Relaxed crystal structures

YRe2 (R-3m), relaxed in r2SCAN:
{"group": "R-3m", "cell": {"a": 5.405, "c": 39.694}, "sites": [["Y", "6c", 0, 0, 0.3196], ["Y", "6c", 0, 0, 0.2361], ["Y", "6c", 0, 0, 0.4583], ["Re", "3a", 0, 0, 0], ["Re", "6c", 0, 0, 0.11], ["Re", "9d", 0.5, 0, 0.5], ["Re", "18h", 0.171, 0.829, 0.0555]]}

Y2MgAl3 (R-3m), relaxed in r2SCAN:
{"group": "R-3m", "cell": {"a": 5.693, "c": 41.074}, "sites": [["Y", "6c", 0, 0, 0.3182], ["Y", "6c", 0, 0, 0.2365], ["Y", "6c", 0, 0, 0.4595], ["Mg", "3a", 0, 0, 0], ["Mg", "6c", 0, 0, 0.1102], ["Al", "9d", 0.5, 0, 0.5], ["Al", "18h", 0.1739, 0.8261, 0.0554]]}

Y2MgAl3 (R-3m), relaxed in PBEsol:
{"group": "R-3m", "cell": {"a": 5.652, "c": 40.837}, "sites": [["Y", "6c", 0, 0, 0.3182], ["Y", "6c", 0, 0, 0.2366], ["Y", "6c", 0, 0, 0.4596], ["Mg", "3a", 0, 0, 0], ["Mg", "6c", 0, 0, 0.1102], ["Al", "9d", 0.5, 0, 0.5], ["Al", "18h", 0.1738, 0.8262, 0.0554]]}

Ca4Y2Mg3Al9 (R-3m), relaxed in r2SCAN:
{"group": "R-3m", "cell": {"a": 5.755, "c": 41.643}, "sites": [["Ca", "6c", 0, 0, 0.3185], ["Ca", "6c", 0, 0, 0.2372], ["Y", "6c", 0, 0, 0.4601], ["Mg", "3a", 0, 0, 0], ["Mg", "6c", 0, 0, 0.1106], ["Al", "9d", 0.5, 0, 0.5], ["Al", "18h", 0.1734, 0.8266, 0.0562]]}

Y2MgZn3 (R-3m), relaxed in r2SCAN:
{"group": "R-3m", "cell": {"a": 5.608, "c": 40.284}, "sites": [["Y", "6c", 0, 0, 0.3175], ["Y", "6c", 0, 0, 0.2363], ["Y", "6c", 0, 0, 0.4597], ["Mg", "3a", 0, 0, 0], ["Mg", "6c", 0, 0, 0.1099], ["Zn", "9d", 0.5, 0, 0.5], ["Zn", "18h", 0.1766, 0.8234, 0.0553]]}

Y2MgRu3 (R-3m), relaxed in r2SCAN:
{"group": "R-3m", "cell": {"a": 5.409, "c": 39.788}, "sites": [["Y", "6c", 0, 0, 0.3175], ["Y", "6c", 0, 0, 0.2376], ["Y", "6c", 0, 0, 0.46], ["Mg", "3a", 0, 0, 0], ["Mg", "6c", 0, 0, 0.1106], ["Ru", "9d", 0.5, 0, 0.5], ["Ru", "18h", 0.1714, 0.8286, 0.0555]]}

YMgAl (R-3m), relaxed in r2SCAN:
{"group": "R-3m", "cell": {"a": 5.8, "c": 42.137}, "sites": [["Y", "6c", 0, 0, 0.3189], ["Y", "6c", 0, 0, 0.2411], ["Y", "6c", 0, 0, 0.4553], ["Mg", "3a", 0, 0, 0], ["Mg", "6c", 0, 0, 0.1069], ["Mg", "9d", 0.5, 0, 0.5], ["Al", "18h", 0.1749, 0.8251, 0.0536]]}

Li2Y3Mg (R-3m), no spin, relaxed in r2SCAN:
{"group": "R-3m", "cell": {"a": 6.096, "c": 45.528}, "sites": [["Y", "6c", 0, 0, 0.3162], ["Y", "6c", 0, 0, 0.2341], ["Y", "6c", 0, 0, 0.4599], ["Y", "3a", 0, 0, 0], ["Y", "6c", 0, 0, 0.1056], ["Mg", "9d", 0.5, 0, 0.5], ["Li", "18h", 0.1871, 0.8129, 0.0543]]}

YMgAl (R-3m), relaxed in PBEsol:
{"group": "R-3m", "cell": {"a": 5.755, "c": 41.856}, "sites": [["Y", "6c", 0, 0, 0.3188], ["Y", "6c", 0, 0, 0.2414], ["Y", "6c", 0, 0, 0.4553], ["Mg", "3a", 0, 0, 0], ["Mg", "6c", 0, 0, 0.1071], ["Mg", "9d", 0.5, 0, 0.5], ["Al", "18h", 0.1748, 0.8252, 0.0536]]}

YFeAl (R-3m), relaxed in r2SCAN:
{"group": "R-3m", "cell": {"a": 5.404, "c": 39.485}, "sites": [["Y", "6c", 0, 0, 0.3205], ["Y", "6c", 0, 0, 0.2398], ["Y", "6c", 0, 0, 0.4561], ["Al", "3a", 0, 0, 0], ["Al", "6c", 0, 0, 0.1057], ["Al", "9d", 0.5, 0, 0.5], ["Fe", "18h", 0.1765, 0.8235, 0.0545]]}

Y6Fe7Al5 (R-3m), relaxed in r2SCAN:
{"group": "R-3m", "cell": {"a": 5.374, "c": 39.497}, "sites": [["Y", "6c", 0, 0, 0.32], ["Y", "6c", 0, 0, 0.2392], ["Y", "6c", 0, 0, 0.4559], ["Fe", "3a", 0, 0, 0], ["Al", "6c", 0, 0, 0.1062], ["Al", "9d", 0.5, 0, 0.5], ["Fe", "18h", 0.1662, 0.8338, 0.0531]]}

Y2MgFe3 (R-3m), relaxed in r2SCAN:
{"group": "R-3m", "cell": {"a": 5.448, "c": 39.244}, "sites": [["Y", "6c", 0, 0, 0.3183], ["Y", "6c", 0, 0, 0.2369], ["Y", "6c", 0, 0, 0.459], ["Mg", "3a", 0, 0, 0], ["Mg", "6c", 0, 0, 0.1098], ["Fe", "9d", 0.5, 0, 0.5], ["Fe", "18h", 0.1817, 0.8183, 0.0553]]}

LuY2Fe3Al3 (R-3m), relaxed in r2SCAN:
{"group": "R-3m", "cell": {"a": 5.37, "c": 39.159}, "sites": [["Lu", "6c", 0, 0, 0.3208], ["Y", "6c", 0, 0, 0.2407], ["Y", "6c", 0, 0, 0.4557], ["Al", "3a", 0, 0, 0], ["Al", "6c", 0, 0, 0.1049], ["Al", "9d", 0.5, 0, 0.5], ["Fe", "18h", 0.1771, 0.8229, 0.0532]]}

Lu2YFe3Al3 (R-3m), relaxed in r2SCAN:
{"group": "R-3m", "cell": {"a": 5.326, "c": 38.973}, "sites": [["Lu", "6c", 0, 0, 0.3206], ["Lu", "6c", 0, 0, 0.241], ["Y", "6c", 0, 0, 0.4557], ["Al", "3a", 0, 0, 0], ["Al", "6c", 0, 0, 0.1052], ["Al", "9d", 0.5, 0, 0.5], ["Fe", "18h", 0.1763, 0.8237, 0.0537]]}

YMnAl (R-3m), relaxed in r2SCAN:
{"group": "R-3m", "cell": {"a": 5.554, "c": 40.895}, "sites": [["Y", "6c", 0, 0, 0.3195], ["Y", "6c", 0, 0, 0.2363], ["Y", "6c", 0, 0, 0.4592], ["Al", "3a", 0, 0, 0], ["Al", "6c", 0, 0, 0.1093], ["Al", "9d", 0.5, 0, 0.5], ["Mn", "18h", 0.1688, 0.8312, 0.0558]]}

Lu2YFe3Al3 (R-3m), relaxed in PBEsol:
{"group": "R-3m", "cell": {"a": 5.268, "c": 37.701}, "sites": [["Lu", "6c", 0, 0, 0.3206], ["Y", "6c", 0, 0, 0.241], ["Lu", "6c", 0, 0, 0.4544], ["Al", "3a", 0, 0, 0], ["Al", "6c", 0, 0, 0.1033], ["Al", "9d", 0.5, 0, 0.5], ["Fe", "18h", 0.1808, 0.8192, 0.0533]]}

Lu2YFe3Al3 (R-3m), relaxed in r2SCAN:
{"group": "R-3m", "cell": {"a": 5.385, "c": 38.36}, "sites": [["Y", "6c", 0, 0, 0.3194], ["Lu", "6c", 0, 0, 0.2317], ["Lu", "6c", 0, 0, 0.4601], ["Fe", "3a", 0, 0, 0], ["Fe", "6c", 0, 0, 0.1157], ["Fe", "9d", 0.5, 0, 0.5], ["Al", "18h", 0.1644, 0.8356, 0.0577]]}

Lu2YFe3Al3 (Imma), relaxed in r2SCAN:
{"group": "Imma", "cell": {"a": 5.393, "b": 15.85, "c": 7.472}, "sites": [["Y", "4e", 0, 0.25, 0.3709], ["Lu", "8h", 0, 0.0829, 0.6322], ["Fe", "4a", 0, 0, 0], ["Fe", "8h", 0, 0.1648, -0.0028], ["Al", "4d", 0.25, 0.25, 0.75], ["Al", "8g", 0.25, 0.0815, 0.25]]}
